Relaxed point defects in Ba2ZnO3 (C2/c)

Each is one defect in a periodic cell, named by the atoms that it adds and removes. Nearby atoms may have rearranged, and its site needn't be the most stable one. Unless it was free, the lattice is the bulk crystal's, which may come from another functional.

Ba in place of one O atom (Ba25O35Zn12, charge +1, atomic moments summing to 0.5 μB), loosely relaxed in r2SCAN:
72
Lattice="-8.7738 -5.6872 -0.0266 -8.7738 5.6872 -0.0266 0.7608 0 -12.5618" pbc="T T T"
O -3.736 -1.068 -12.183
O -9.583 -0.99 -12.111
O -6.992 4.46 -11.95
Ba -0.94 -1.062 -11.902
Ba -6.63 -1.193 -11.661
Ba -12.275 -1.026 -11.61
O -9.763 2.038 -10.988
Ba -5.79 2.177 -11.005
O -6.386 -3.752 -10.916
O -3.287 1.923 -10.944
Ba -12.478 2.415 -10.757
Ba -9.493 -3.247 -10.685
Zn -3.541 -0.009 -10.499
Zn -15.635 0.09 -10.413
Zn -9.407 0.145 -10.385
O -14.166 -1.013 -9.488
O -5.248 -0.113 -9.535
Ba -8.209 3.259 -9.457
O -8.202 -1.228 -9.442
O -2.236 -1.017 -9.412
O -11.148 -0.124 -9.354
Zn -6.993 0.143 -8.515
Zn -0.771 0.089 -8.485
Zn -12.86 -0.011 -8.397
Ba -6.906 -3.247 -8.208
Ba -3.93 2.413 -8.14
O -10.029 -3.754 -7.984
O -13.108 1.923 -7.954
O -6.669 2.036 -7.909
Ba -10.6 2.174 -7.9
Ba -4.123 -1.028 -7.286
Ba -9.774 -1.203 -7.233
Ba -15.473 -1.071 -7
O -9.423 4.466 -6.943
O -6.818 -0.991 -6.784
O -12.673 -1.07 -6.713
O -4.072 1.161 -5.865
O -7.041 -4.486 -5.761
O -10.073 1.103 -5.764
Ba -9.826 -4.537 -5.44
Ba -6.899 1.243 -5.385
Ba -12.856 1.204 -5.244
O -3.658 -1.914 -4.725
O -9.603 -1.945 -4.609
O -6.569 3.821 -4.495
Ba -7.003 -2.265 -4.397
Ba -9.826 3.373 -4.4
Ba -12.715 -2.314 -4.346
Zn -3.969 -0.019 -4.282
Zn -9.874 -0.028 -4.192
Zn -15.695 0.055 -4.163
O -5.632 -0.019 -3.226
O -8.584 1.084 -3.167
O -2.725 1.133 -3.236
O -8.584 5.659 -3.169
O -11.536 -0.017 -3.109
O -14.442 1.133 -3.101
Zn -1.471 0.057 -2.174
Zn -13.2 -0.018 -2.053
Zn -7.293 -0.028 -2.142
Ba -4.453 -2.314 -1.99
Ba -10.164 -2.262 -1.938
Ba -7.342 3.376 -1.936
O -10.598 3.822 -1.841
O -7.562 -1.945 -1.722
O -13.51 -1.913 -1.609
Ba -4.31 1.207 -1.092
Ba -7.339 -4.542 -0.894
Ba -10.27 1.245 -0.949
O -10.123 -4.482 -0.577
O -7.09 1.108 -0.575
O -13.099 1.161 -0.471

Ba in place of one O atom (Ba25O35Zn12, charge -1, atomic moments summing to 0.6 μB), loosely relaxed in r2SCAN:
72
Lattice="-8.7738 -5.6872 -0.0266 -8.7738 5.6872 -0.0266 0.7608 0 -12.5618" pbc="T T T"
O -3.724 -1.076 -12.175
O -9.523 -0.979 -12.103
O -6.98 4.496 -12.109
Ba -0.941 -1.042 -11.853
Ba -6.68 -1.18 -11.605
Ba -12.131 -1.025 -11.59
O -9.861 2.151 -11.059
Ba -5.799 2.279 -11.057
O -6.36 -3.798 -10.954
O -3.295 1.902 -10.956
Ba -9.483 -3.327 -10.695
Ba -12.482 2.393 -10.738
Zn -15.599 0.023 -10.456
Zn -3.598 -0.015 -10.49
Zn -9.243 0.257 -10.226
O -14.064 -1.012 -9.556
O -8.208 -1.59 -9.453
O -5.306 -0.065 -9.538
O -11.105 -0.054 -9.366
Ba -8.199 3.16 -9.444
O -2.34 -1.012 -9.344
Zn -7.17 0.249 -8.672
Zn -12.81 -0.012 -8.41
Zn -0.809 0.026 -8.443
Ba -6.932 -3.326 -8.204
Ba -3.922 2.394 -8.162
O -10.043 -3.798 -7.944
O -13.121 1.902 -7.942
O -6.532 2.157 -7.836
Ba -10.623 2.281 -7.832
Ba -9.732 -1.178 -7.295
Ba -4.28 -1.025 -7.309
Ba -15.456 -1.033 -7.041
O -6.887 -0.972 -6.802
O -9.42 4.489 -6.799
O -12.674 -1.074 -6.725
O -4.073 1.141 -5.857
O -7.058 -4.463 -5.718
O -10.104 1.121 -5.737
Ba -6.936 1.26 -5.452
Ba -9.836 -4.538 -5.446
Ba -12.862 1.188 -5.246
O -3.716 -1.939 -4.697
O -9.601 -1.936 -4.594
O -6.521 3.841 -4.52
Ba -12.692 -2.326 -4.381
Ba -7.003 -2.233 -4.415
Ba -9.866 3.369 -4.365
Zn -3.984 -0.033 -4.284
Zn -9.869 -0.024 -4.192
Zn -15.701 0.055 -4.165
O -5.639 -0.002 -3.227
O -8.583 1.099 -3.167
O -2.728 1.113 -3.241
O -8.582 5.599 -3.165
O -11.525 -0.003 -3.105
O -14.436 1.115 -3.092
Zn -1.465 0.051 -2.167
Zn -7.296 -0.022 -2.141
Ba -4.473 -2.328 -1.954
Zn -13.181 -0.034 -2.05
Ba -7.296 3.368 -1.968
Ba -10.164 -2.236 -1.922
O -10.642 3.834 -1.814
O -7.567 -1.935 -1.744
O -13.447 -1.94 -1.637
Ba -4.304 1.186 -1.088
Ba -7.328 -4.535 -0.891
Ba -10.229 1.255 -0.883
O -10.11 -4.466 -0.613
O -7.064 1.119 -0.594
O -13.091 1.142 -0.477

Ba in place of one O atom (Ba25O35Zn12, charge -3, atomic moments summing to 1.4 μB), loosely relaxed in r2SCAN:
72
Lattice="-8.7738 -5.6872 -0.0266 -8.7738 5.6872 -0.0266 0.7608 0 -12.5618" pbc="T T T"
O -3.777 -1.199 -12.032
O -9.883 -1.067 -12.006
O -6.693 4.541 -12.021
Ba -6.538 -1.201 -11.743
Ba -12.476 -1.165 -11.605
Ba -9.415 4.464 -11.629
O -6.115 -3.803 -10.781
O -9.215 1.928 -10.833
O -3.37 1.95 -10.846
Ba -9.485 -3.337 -10.713
Ba -12.314 2.29 -10.663
Ba -6.535 2.319 -10.655
Zn -9.504 0.027 -10.461
Zn -3.613 0.03 -10.515
Zn -15.287 -0.014 -10.442
O -8.163 -1.102 -9.565
O -2.306 -1.083 -9.47
O -8.179 -5.599 -9.443
O -14.024 -1.073 -9.373
O -5.211 0.033 -9.385
O -11.095 0.019 -9.288
Zn -6.95 0.054 -8.483
Zn -1.045 0.018 -8.405
Zn -12.778 0.049 -8.293
Ba -6.895 -3.361 -8.242
Ba -9.774 2.283 -8.164
Ba -3.994 2.38 -8.21
O -10.122 -3.762 -8.029
O -13.032 1.976 -7.952
O -7.2 1.961 -8.041
Ba -3.842 -1.166 -7.35
Ba -9.791 -1.204 -7.147
Ba -6.886 4.557 -7.122
O -6.971 -1.111 -6.972
O -9.714 4.546 -6.849
O -12.739 -1.099 -6.706
O -4.026 1.07 -5.968
O -7.072 -4.534 -5.751
O -9.928 1.062 -5.808
Ba -9.853 -4.597 -5.478
Ba -7.021 1.16 -5.371
Ba -12.536 1.139 -5.271
Ba -6.029 -2.048 -4.899
O -6.892 3.622 -4.787
O -10.229 -2.041 -4.719
O -3.477 -1.798 -4.636
Ba -12.893 -2.425 -4.425
Ba -9.676 3.412 -4.328
Zn -3.844 0.097 -4.234
Zn -9.71 -0.137 -4.02
Zn -15.356 0.021 -4.026
O -5.523 0.396 -3.303
O -5.891 -3.713 -3.066
Ba -8.361 -2.989 -3.129
O -17.208 -0.041 -3.076
O -2.565 1.077 -3.139
O -8.559 1.398 -3.15
O -11.529 0.17 -3.039
Zn -7.387 -0.18 -2.296
Zn -13.412 -0.051 -2.333
Zn -1.355 -0.013 -1.994
Ba -7.211 3.31 -1.958
Ba -4.193 -2.34 -1.867
Ba -10.888 -2.233 -1.654
O -10.333 3.739 -1.637
O -13.393 -2.1 -1.474
Ba -4.483 1.036 -0.954
Ba -10.105 1.14 -0.975
Ba -7.099 -4.613 -0.747
O -13.148 1.069 -0.52
O -1.552 1.009 -0.332
O -7.166 1.136 -0.349

Ba in place of one O atom (Ba25O35Zn12, charge -5, atomic moments summing to 0.4 μB), relaxed in r2SCAN:
72
Lattice="-8.7738 -5.6872 -0.0266 -8.7738 5.6872 -0.0266 0.7608 0 -12.5618" pbc="T T T"
O -9.87 -1.126 -12.073
O -3.598 -1.091 -12.034
O -6.788 4.474 -11.951
Ba -6.402 -1.064 -11.711
Ba -12.423 -1.243 -11.644
Ba -9.521 4.461 -11.611
O -9.173 1.915 -10.922
Ba -9.372 -3.316 -10.788
O -3.224 1.974 -10.833
Ba -12.534 2.322 -10.753
O -6.315 -3.87 -10.715
Ba -6.552 2.331 -10.609
Zn -9.523 0.019 -10.535
Zn -3.55 0.085 -10.477
Zn -15.328 -0.092 -10.395
O -8.181 -1.045 -9.537
O -14.004 -1.16 -9.413
O -2.353 -1.048 -9.376
O -11.174 0.119 -9.44
O -5.193 0.144 -9.399
O -8.216 5.564 -9.37
Zn -6.94 0.098 -8.474
Zn -12.816 0.068 -8.362
Ba -7.04 -3.374 -8.296
Zn -1.076 0.057 -8.293
Ba -9.861 2.412 -8.295
Ba -3.857 2.352 -8.179
O -10.012 -3.7 -8.036
O -13.175 1.957 -7.993
O -7.278 1.958 -7.992
Ba -3.981 -1.208 -7.276
Ba -9.851 -1.08 -7.178
Ba -6.887 4.456 -7.196
O -6.735 -1.078 -6.99
O -12.739 -1.106 -6.799
O -9.768 4.574 -6.753
O -10.096 1.299 -6.062
O -7.143 -4.652 -5.945
O -4.158 1.044 -5.907
Ba -9.813 -4.538 -5.264
Ba -12.555 1.033 -5.286
Ba -7.085 1.229 -5.303
Ba -6.58 -2.381 -4.957
O -10.394 -2.149 -4.927
O -6.579 3.834 -4.708
O -3.896 -1.995 -4.632
Ba -12.825 -2.469 -4.423
Ba -9.97 3.354 -4.358
Zn -15.725 0.037 -4.262
Zn -4.134 -0.065 -4.249
Zn -9.401 -0.51 -4.127
O -5.782 0.137 -3.191
O -2.779 0.892 -3.171
O -8.614 5.395 -3.223
O -11.317 0.081 -3.125
O -14.351 0.91 -3.15
O -8.434 1.907 -3.05
Ba -7.245 -2.206 -2.118
Zn -13.002 -0.068 -2.094
Zn -1.406 -0.023 -2.06
Zn -7.579 0.501 -2.029
Ba -4.239 -2.425 -1.855
Ba -10.417 -2.336 -1.889
Ba -7.095 3.591 -1.927
O -13.166 -2.005 -1.708
O -10.546 3.785 -1.606
Ba -4.365 1.086 -0.981
Ba -10.223 1.223 -0.979
Ba -7.353 -4.741 -0.712
O -10.221 -4.671 -0.426
O -12.969 1.013 -0.425
O -6.838 1.49 -0.347

Zn in place of one O atom (Ba24O35Zn13, charge +2), relaxed in r2SCAN:
72
Lattice="-8.7738 -5.6872 -0.0266 -8.7738 5.6872 -0.0266 0.7608 0 -12.5618" pbc="T T T"
O -3.816 -1.159 -12.125
O -9.65 -1.132 -12.114
O -6.672 4.604 -12.127
Ba -12.449 -1.164 -11.587
Ba -6.567 -1.174 -11.576
Ba -9.461 4.516 -11.624
O -6.238 -3.741 -10.927
O -9.194 1.926 -10.89
O -3.336 1.933 -10.922
Ba -12.38 2.325 -10.673
Ba -9.498 -3.369 -10.62
Ba -6.57 2.359 -10.635
Zn -15.319 0.034 -10.53
Zn -9.479 0.011 -10.507
Zn -3.609 0.016 -10.51
O -8.189 -1.095 -9.458
O -5.29 0.02 -9.505
O -8.193 -5.652 -9.439
O -14.049 -1.037 -9.426
O -2.324 -1.042 -9.441
O -11.087 -0.023 -9.383
Zn -6.912 0.024 -8.406
Ba -6.863 -3.39 -8.292
Zn -12.752 0.012 -8.341
Zn -1.056 0.038 -8.313
Ba -9.836 2.327 -8.22
Ba -3.976 2.332 -8.214
O -7.224 1.922 -7.992
O -10.136 -3.741 -7.946
O -13.016 1.933 -7.948
Ba -9.775 -1.203 -7.262
Ba -3.918 -1.15 -7.288
Ba -6.94 4.502 -7.251
O -6.741 -1.132 -6.837
O -12.559 -1.16 -6.739
O -9.722 4.594 -6.731
O -7.102 -4.607 -5.895
O -9.927 1.054 -5.823
O -4.201 1.11 -5.842
Ba -12.604 1.09 -5.38
Ba -6.981 1.158 -5.414
Ba -9.788 -4.456 -5.309
Ba -6.402 -2.422 -4.748
O -3.708 -1.948 -4.644
O -6.675 3.742 -4.624
Ba -12.931 -2.377 -4.455
Ba -9.832 3.414 -4.394
O -9.197 -1.889 -4.308
Zn -15.688 -0.013 -4.279
Zn -9.815 0.032 -4.153
Zn -3.983 -0.027 -4.247
O -5.658 -0.124 -3.151
O -14.393 1.056 -3.203
O -8.561 5.654 -3.153
O -11.476 -0.106 -3.148
O -2.771 1.031 -3.112
O -8.56 1.232 -3.146
Zn -8.273 -1.778 -2.641
Zn -13.166 -0.019 -2.094
Zn -7.212 0.262 -2.121
Zn -1.437 -0.003 -2.038
Ba -4.249 -2.372 -1.919
Ba -7.327 3.443 -1.932
Ba -10.886 -2.414 -1.711
O -13.477 -1.946 -1.69
O -10.49 3.759 -1.694
Ba -7.306 -4.557 -0.921
Ba -4.467 1.08 -0.882
Ba -10.199 1.176 -0.922
O -12.992 1.104 -0.481
O -10.027 -4.564 -0.447
O -7.144 1.134 -0.428

Zn in place of one O atom (Ba24O35Zn13, charge -2), loosely relaxed in r2SCAN:
72
Lattice="-8.7738 -5.6872 -0.0266 -8.7738 5.6872 -0.0266 0.7608 0 -12.5618" pbc="T T T"
O -14.943 -1.077 -12.389
O -9.512 -1.131 -12.175
O -3.772 -1.105 -12.145
Ba -12.343 -1.195 -11.69
Ba -9.698 4.496 -11.735
Ba -6.568 -1.143 -11.645
O -6.077 -3.642 -11.006
O -9.23 1.901 -11.014
O -3.304 1.906 -10.914
Zn -15.211 0.024 -10.711
Ba -12.354 2.309 -10.656
Ba -6.633 2.425 -10.655
Ba -9.529 -3.356 -10.612
Zn -9.448 0.017 -10.55
Zn -3.697 0.019 -10.5
O -13.85 -1.105 -9.513
O -5.362 0.094 -9.472
O -8.202 -1.1 -9.446
O -2.553 -1.107 -9.382
O -11.042 0.092 -9.423
Zn -8.202 5.059 -9.448
Zn -12.706 0.021 -8.394
Ba -6.875 -3.355 -8.286
Zn -6.955 0.018 -8.344
Zn -1.194 0.026 -8.186
Ba -4.053 2.31 -8.239
Ba -9.769 2.425 -8.237
O -13.101 1.906 -7.98
O -10.328 -3.642 -7.891
O -7.174 1.901 -7.88
Ba -4.062 -1.195 -7.205
Ba -9.837 -1.14 -7.249
Ba -6.704 4.49 -7.16
O -12.629 -1.104 -6.75
O -6.888 -1.131 -6.72
O -1.46 -1.076 -6.507
O -7.047 -4.544 -5.82
O -4.254 1.117 -5.826
O -10.008 1.154 -5.84
Ba -9.825 -4.477 -5.377
Ba -12.804 1.174 -5.374
Ba -6.952 1.204 -5.342
O -9.592 -1.911 -4.597
O -6.565 3.77 -4.616
O -3.886 -1.98 -4.536
Ba -12.711 -2.356 -4.438
Ba -6.94 -2.304 -4.393
Ba -9.985 3.347 -4.342
Zn -15.702 -0.012 -4.247
Zn -9.855 0.006 -4.25
Zn -4.024 -0.033 -4.239
O -11.514 0.051 -3.204
O -8.583 1.082 -3.165
O -2.715 1.053 -3.197
O -8.583 5.583 -3.168
O -5.653 0.049 -3.132
O -14.452 1.052 -3.137
Zn -13.143 -0.033 -2.095
Zn -7.31 0.004 -2.082
Zn -1.465 -0.011 -2.087
Ba -7.18 3.344 -1.992
Ba -4.458 -2.355 -1.896
Ba -10.225 -2.303 -1.94
O -13.277 -1.98 -1.798
O -7.571 -1.913 -1.735
O -10.6 3.771 -1.717
Ba -7.342 -4.476 -0.956
Ba -10.215 1.203 -0.992
Ba -4.361 1.173 -0.96
O -10.121 -4.542 -0.515
O -12.912 1.117 -0.509
O -7.153 1.153 -0.492

Zn in place of one O atom (Ba24O35Zn13, charge -4, atomic moments summing to 0.9 μB), loosely relaxed in r2SCAN:
72
Lattice="-8.7738 -5.6872 -0.0266 -8.7738 5.6872 -0.0266 0.7608 0 -12.5618" pbc="T T T"
O -3.707 -1.198 -12.085
O -9.757 -1.092 -12.044
O -6.825 4.541 -12.046
Ba -6.542 -1.114 -11.714
Ba -12.394 -1.196 -11.568
Ba -9.5 4.459 -11.611
O -9.081 1.923 -10.909
O -3.304 1.928 -10.865
O -6.429 -3.687 -10.835
Ba -9.412 -3.352 -10.727
Ba -6.474 2.377 -10.665
Ba -12.59 2.329 -10.602
Zn -3.574 0.008 -10.519
Zn -15.38 0.068 -10.542
Zn -9.511 0.06 -10.49
O -14.054 -0.993 -9.515
O -5.238 -0.009 -9.518
O -8.231 -1.035 -9.428
O -2.345 -1.041 -9.397
O 0.526 -0.016 -9.404
O -11.173 0.193 -9.414
Zn -6.858 0.012 -8.421
Zn -12.855 0.081 -8.326
Zn -1.092 0.106 -8.296
Ba -9.737 2.459 -8.336
Ba -7.04 -3.304 -8.208
Ba -3.998 2.264 -8.195
O -10.119 -3.662 -8.054
O -7.115 1.937 -8.068
O -13.211 1.948 -7.944
Ba -6.923 4.509 -7.297
Ba -3.862 -1.269 -7.186
Ba -9.994 -1.14 -7.248
O -6.483 -1.115 -6.895
O -12.831 -1.185 -6.85
O -9.771 4.647 -6.752
O -9.871 1.276 -6.169
O -7.3 -4.66 -5.971
O -3.945 1.047 -5.941
Ba -7.225 1.074 -5.44
Ba -9.894 -4.38 -5.273
Ba -12.123 0.711 -5.096
Ba -6.208 -2.695 -4.777
O -6.895 3.725 -4.831
O -10.794 -1.69 -4.626
O -3.728 -1.87 -4.472
Ba -13.183 -2.559 -4.433
Zn -15.841 -0.073 -4.38
Ba -9.823 3.35 -4.364
Zn -8.923 -1.421 -4.222
Zn -4.042 0.036 -4.207
O -14.409 0.704 -3.308
O -5.552 0.945 -3.339
O -8.63 5.497 -3.164
O -2.711 1.001 -3.09
O -8.422 1.634 -3.097
O -11.593 0.754 -2.651
Zn -7.171 0.265 -2.375
Zn -7.692 -1.985 -2.216
Zn -13.178 -0.033 -1.954
Zn -1.452 -0.042 -2.019
Ba -7.166 3.443 -1.966
Ba -10.659 -2.301 -1.875
Ba -4.138 -2.602 -1.848
O -13.326 -1.948 -1.612
O -10.454 3.754 -1.565
Ba -7.341 -4.654 -1.005
Ba -9.838 1.161 -0.983
Ba -4.39 1.063 -0.928
O -10.194 -4.62 -0.407
O -6.994 1.249 -0.396
O -13.473 1.046 -0.279

Zn in place of one O atom (Ba24O35Zn13, charge +3, atomic moments summing to 0.6 μB), loosely relaxed in r2SCAN:
72
Lattice="-8.7738 -5.6872 -0.0266 -8.7738 5.6872 -0.0266 0.7608 0 -12.5618" pbc="T T T"
O -9.582 -1.146 -12.167
O -6.652 4.707 -12.162
O -3.807 -1.143 -12.12
Ba -12.417 -1.176 -11.603
Ba -9.446 4.506 -11.608
Ba -6.533 -1.115 -11.535
O -6.276 -3.687 -10.938
O -9.171 1.915 -10.906
O -3.284 1.919 -10.838
Ba -12.4 2.315 -10.675
Ba -9.465 -3.361 -10.624
Ba -6.563 2.425 -10.567
Zn -9.462 0.001 -10.53
Zn -3.592 -0.008 -10.467
Zn -15.303 0.079 -10.54
O -8.183 -1.099 -9.468
O -16.962 -0.007 -9.474
O -5.287 0.034 -9.49
O -2.319 -1.08 -9.422
O -14.047 -1.022 -9.448
O -11.078 -0.03 -9.412
Zn -12.743 -0.005 -8.353
Zn -6.91 0.003 -8.396
Ba -6.876 -3.414 -8.291
Zn -1.054 0.025 -8.315
Ba -9.863 2.325 -8.243
Ba -3.958 2.312 -8.198
O -13.03 1.912 -7.958
O -7.248 1.892 -7.976
O -10.118 -3.752 -7.937
Ba -9.778 -1.209 -7.304
Ba -3.939 -1.183 -7.273
Ba -6.951 4.471 -7.266
O -6.755 -1.171 -6.834
O -12.558 -1.173 -6.74
O -9.753 4.596 -6.714
O -7.139 -4.686 -5.918
O -9.943 1.093 -5.842
O -4.278 1.075 -5.806
Ba -12.673 1.081 -5.406
Ba -7.019 1.102 -5.443
Ba -9.828 -4.465 -5.326
Ba -6.472 -2.55 -4.758
O -3.737 -1.98 -4.625
O -6.759 3.683 -4.591
Ba -12.999 -2.394 -4.436
Ba -9.835 3.407 -4.417
O -9.154 -1.851 -4.306
Zn -15.74 -0.062 -4.291
Zn -9.97 0.027 -4.268
Zn -4.03 -0.081 -4.246
O -5.824 -0.375 -3.17
O -11.526 -0.105 -3.185
O -14.448 0.991 -3.19
O 0.172 0.012 -3.13
O -2.848 0.983 -3.106
O -8.527 0.868 -3.045
Zn -8.178 -1.151 -2.842
Zn -13.185 -0.04 -2.082
Zn -1.466 -0.034 -2.058
Ba -10.711 -2.398 -1.853
Ba -4.224 -2.387 -1.913
Zn -6.881 0.522 -1.943
Ba -7.318 3.559 -1.873
O -13.405 -1.977 -1.698
O -10.451 3.729 -1.708
Ba -7.367 -4.443 -0.95
Ba -10.229 1.174 -0.902
Ba -4.238 1.144 -0.74
O -10.103 -4.569 -0.47
O -12.98 1.098 -0.486
O -7.024 1.316 -0.325

Zn in place of one O atom (Ba24O35Zn13, charge +1, atomic moments summing to 0.5 μB), relaxed in r2SCAN:
72
Lattice="-8.7738 -5.6872 -0.0266 -8.7738 5.6872 -0.0266 0.7608 0 -12.5618" pbc="T T T"
O -3.833 -1.158 -12.122
O -9.688 -1.135 -12.093
O -6.697 4.554 -12.096
Ba -12.437 -1.169 -11.587
Ba -6.581 -1.18 -11.617
Ba -9.463 4.504 -11.628
O -6.236 -3.751 -10.932
O -9.204 1.925 -10.887
O -3.347 1.941 -10.912
Ba -12.387 2.327 -10.676
Ba -9.5 -3.372 -10.63
Ba -6.573 2.34 -10.645
Zn -15.325 0.025 -10.53
Zn -9.487 0.013 -10.502
Zn -3.619 0.025 -10.523
O -8.19 -1.097 -9.469
O -5.294 0.006 -9.506
O -8.193 -5.635 -9.429
O -14.044 -1.033 -9.42
O -2.329 -1.025 -9.44
O -11.089 -0.004 -9.375
Zn -6.92 0.032 -8.414
Ba -6.862 -3.382 -8.303
Zn -12.751 0.021 -8.337
Zn -1.058 0.054 -8.303
Ba -9.831 2.332 -8.215
Ba -3.971 2.34 -8.204
O -7.227 1.927 -7.998
O -10.134 -3.727 -7.941
O -13.016 1.945 -7.95
Ba -3.927 -1.141 -7.283
Ba -9.755 -1.195 -7.225
Ba -6.942 4.494 -7.25
O -6.752 -1.123 -6.852
O -12.549 -1.152 -6.742
O -9.728 4.603 -6.734
O -7.105 -4.617 -5.899
O -9.924 1.068 -5.825
O -4.201 1.117 -5.842
Ba -12.583 1.093 -5.363
Ba -6.985 1.169 -5.392
Ba -9.752 -4.428 -5.267
Ba -6.417 -2.424 -4.757
O -6.621 3.743 -4.653
O -3.744 -1.936 -4.637
Ba -12.89 -2.37 -4.452
O -9.194 -1.848 -4.363
Ba -9.87 3.425 -4.378
Zn -15.688 -0.027 -4.278
Zn -4.012 -0.013 -4.23
Zn -9.742 0.042 -4.109
O -11.453 -0.06 -3.15
O -14.365 1.005 -3.223
O -8.566 1.382 -3.18
O -8.568 5.545 -3.159
O -5.684 -0.051 -3.133
O -2.756 1.039 -3.125
Zn -8.179 -1.969 -2.593
Zn -13.131 -0.021 -2.091
Zn -7.365 0.183 -2.125
Zn -1.44 -0.004 -2.032
Ba -7.285 3.4 -1.953
Ba -4.314 -2.368 -1.923
Ba -10.799 -2.381 -1.731
O -13.419 -1.948 -1.688
O -10.561 3.768 -1.675
Ba -7.274 -4.626 -0.942
Ba -4.489 1.089 -0.923
Ba -10.191 1.184 -0.936
O -13.008 1.107 -0.475
O -10.042 -4.583 -0.434
O -7.142 1.155 -0.437

Zn in place of one O atom (Ba24O35Zn13, charge -1, atomic moments summing to 0.4 μB), relaxed in r2SCAN:
72
Lattice="-8.7738 -5.6872 -0.0266 -8.7738 5.6872 -0.0266 0.7608 0 -12.5618" pbc="T T T"
O -14.931 -1.095 -12.391
O -9.521 -1.124 -12.152
O -3.759 -1.106 -12.14
Ba -9.744 4.465 -11.767
Ba -12.321 -1.188 -11.699
Ba -6.567 -1.158 -11.644
O -6.11 -3.688 -10.993
O -9.212 1.945 -10.981
O -3.293 1.914 -10.915
Zn -15.17 0.002 -10.737
Ba -12.376 2.305 -10.652
Ba -6.604 2.428 -10.693
Ba -9.511 -3.355 -10.641
Zn -9.443 0.043 -10.535
Zn -3.697 0.029 -10.504
O -13.863 -1.094 -9.511
O -5.366 0.121 -9.487
O -8.201 -1.09 -9.447
O -2.541 -1.094 -9.384
O -11.037 0.12 -9.407
Zn -8.202 5.202 -9.447
Zn -12.706 0.029 -8.391
Zn -6.959 0.042 -8.359
Ba -6.895 -3.358 -8.254
Zn -1.235 0.001 -8.158
Ba -4.026 2.304 -8.243
Ba -9.801 2.429 -8.203
O -13.112 1.914 -7.98
O -10.293 -3.689 -7.904
O -7.192 1.944 -7.913
Ba -9.837 -1.16 -7.25
Ba -4.083 -1.189 -7.197
Ba -6.661 4.466 -7.13
O -12.645 -1.106 -6.755
O -6.882 -1.126 -6.743
O -1.474 -1.095 -6.503
O -9.997 1.139 -5.856
O -7.053 -4.568 -5.838
O -4.253 1.125 -5.828
Ba -9.829 -4.491 -5.358
Ba -12.791 1.179 -5.365
Ba -6.958 1.191 -5.344
O -9.589 -1.923 -4.6
O -6.554 3.77 -4.625
O -3.902 -1.973 -4.539
Ba -12.696 -2.356 -4.43
Ba -6.943 -2.309 -4.393
Zn -9.848 -0.006 -4.255
Ba -10.001 3.334 -4.329
Zn -15.702 -0.014 -4.246
Zn -4.031 -0.027 -4.237
O -11.5 0.06 -3.2
O -8.583 1.078 -3.166
O -2.717 1.052 -3.187
O -8.583 5.571 -3.168
O -5.667 0.06 -3.136
O -14.449 1.053 -3.148
Zn -13.135 -0.027 -2.098
Zn -7.317 -0.006 -2.078
Zn -1.464 -0.013 -2.088
Ba -7.168 3.335 -2.002
Ba -4.467 -2.355 -1.904
Ba -10.223 -2.309 -1.942
O -13.263 -1.973 -1.795
O -7.574 -1.923 -1.733
O -10.611 3.771 -1.709
Ba -7.337 -4.493 -0.976
Ba -10.21 1.194 -0.989
Ba -4.373 1.179 -0.968
O -10.113 -4.568 -0.497
O -12.915 1.125 -0.506
O -7.166 1.139 -0.477

Zn in place of one O atom (Ba24O35Zn13, charge -3, atomic moments summing to 0.5 μB), relaxed in r2SCAN:
72
Lattice="-8.7738 -5.6872 -0.0266 -8.7738 5.6872 -0.0266 0.7608 0 -12.5618" pbc="T T T"
O -14.879 -1.07 -12.364
O -9.48 -1.099 -12.207
O -3.807 -1.1 -12.155
Ba -12.305 -1.22 -11.7
Ba -9.76 4.446 -11.719
Ba -6.572 -1.132 -11.639
O -6.056 -3.62 -11.029
O -9.2 1.907 -10.999
O -3.316 1.877 -10.922
Zn -15.147 0.009 -10.664
Ba -9.553 -3.349 -10.598
Zn -9.43 0.019 -10.555
Ba -12.355 2.288 -10.649
Ba -6.636 2.461 -10.64
Zn -3.708 -0.002 -10.49
O -13.747 -1.209 -9.52
O -5.379 0.113 -9.464
O -2.657 -1.215 -9.377
O -8.2 -1.093 -9.445
O -11.024 0.111 -9.434
Zn -8.202 5.238 -9.447
Zn -12.691 -0.003 -8.405
Ba -6.857 -3.354 -8.294
Zn -6.97 0.021 -8.338
Ba -9.767 2.462 -8.255
Zn -1.257 0.011 -8.233
Ba -4.048 2.29 -8.246
O -13.092 1.873 -7.975
O -10.346 -3.617 -7.869
O -7.203 1.909 -7.896
Ba -9.83 -1.128 -7.254
Ba -4.1 -1.224 -7.196
Ba -6.64 4.444 -7.178
O -12.59 -1.1 -6.74
O -6.913 -1.099 -6.689
O -1.523 -1.067 -6.532
O -7.003 -4.539 -5.794
O -4.283 1.11 -5.825
O -10.011 1.168 -5.841
Ba -9.781 -4.485 -5.418
Ba -12.814 1.173 -5.374
Ba -6.964 1.224 -5.341
O -9.592 -1.91 -4.596
O -6.567 3.768 -4.552
O -3.908 -1.989 -4.531
Ba -12.702 -2.371 -4.44
Ba -6.943 -2.306 -4.388
Ba -9.986 3.361 -4.364
Zn -9.857 0.014 -4.258
Zn -15.692 -0.012 -4.235
Zn -4.028 -0.039 -4.243
O -11.512 0.053 -3.209
O -8.583 1.081 -3.164
O -2.713 1.059 -3.234
O -8.584 5.601 -3.167
O -5.656 0.051 -3.127
O -14.457 1.054 -3.1
Zn -13.139 -0.039 -2.091
Zn -7.309 0.01 -2.073
Zn -1.478 -0.008 -2.101
Ba -7.182 3.358 -1.969
Ba -4.471 -2.371 -1.894
Ba -10.226 -2.301 -1.947
O -13.257 -1.988 -1.803
O -10.607 3.773 -1.779
O -7.566 -1.914 -1.736
Ba -10.204 1.226 -0.991
Ba -4.353 1.173 -0.96
Ba -7.389 -4.488 -0.913
O -10.168 -4.539 -0.54
O -12.88 1.11 -0.511
O -7.148 1.165 -0.492
